Relaxed structures: V4W3

Shear strain was applied to V4W3 between [110] and [001]. The strain is the decrease of the right angle between them, in hundredths of a radian. Only the atoms relaxed in the strained cells.

V4W3 (I4/mmm), relaxed in PBEsol (VASP):
{"group": "I4/mmm", "cell": {"a": 3.051, "c": 21.202}, "sites": [["V", "4e", 0, 0, 0.1405], ["V", "4e", 0, 0, 0.4287], ["W", "2a", 0, 0, 0], ["W", "4e", 0, 0, 0.288]]}

V4W3 (I4/mmm), +1.2% shear strain between [110] and [001], relaxed in r2SCAN (VASP):
{"group": "C2/m", "cell": {"a": 4.35, "b": 4.35, "c": 10.848, "beta": 100.88}, "sites": [["V", "4i", 0.077, 0.5, 0.1422], ["V", "4i", 0.1462, 0, 0.2814], ["W", "2a", 0, 0, 0], ["W", "4i", 0.2143, 0.5, 0.4244]]}

V4W3 (I4/mmm), +1.2% shear strain between [110] and [001], relaxed in PBEsol (VASP):
{"group": "C2/m", "cell": {"a": 4.315, "b": 4.315, "c": 10.793, "beta": 100.84}, "sites": [["V", "4i", 0.0753, 0.5, 0.1425], ["V", "4i", 0.1446, 0, 0.2811], ["W", "2a", 0, 0, 0], ["W", "4i", 0.2136, 0.5, 0.424]]}

V4W3 (I4/mmm), +2.4% shear strain between [110] and [001], relaxed in r2SCAN (VASP):
{"group": "C2/m", "cell": {"a": 4.351, "b": 4.35, "c": 10.823, "beta": 100.22}, "sites": [["V", "4i", 0.08, 0.5, 0.1422], ["V", "4i", 0.1492, 0, 0.2814], ["W", "2a", 0, 0, 0], ["W", "4i", 0.2155, 0.5, 0.4244]]}

V4W3 (I4/mmm), +2.4% shear strain between [110] and [001], relaxed in PBEsol (VASP):
{"group": "C2/m", "cell": {"a": 4.316, "b": 4.315, "c": 10.768, "beta": 100.18}, "sites": [["V", "4i", 0.0783, 0.5, 0.1426], ["V", "4i", 0.1478, 0, 0.2811], ["W", "2a", 0, 0, 0], ["W", "4i", 0.2149, 0.5, 0.424]]}

V4W3 (I4/mmm), +3.6% shear strain between [110] and [001], relaxed in r2SCAN (VASP):
{"group": "C2/m", "cell": {"a": 4.351, "b": 4.35, "c": 10.799, "beta": 99.55}, "sites": [["V", "4i", 0.081, 0.5, 0.1423], ["V", "4i", 0.1506, 0, 0.2814], ["W", "2a", 0, 0, 0], ["W", "4i", 0.2162, 0.5, 0.4244]]}

V4W3 (I4/mmm), +3.6% shear strain between [110] and [001], relaxed in PBEsol (VASP):
{"group": "C2/m", "cell": {"a": 4.316, "b": 4.315, "c": 10.744, "beta": 99.52}, "sites": [["V", "4i", 0.0796, 0.5, 0.1426], ["V", "4i", 0.1495, 0, 0.281], ["W", "2a", 0, 0, 0], ["W", "4i", 0.2157, 0.5, 0.424]]}
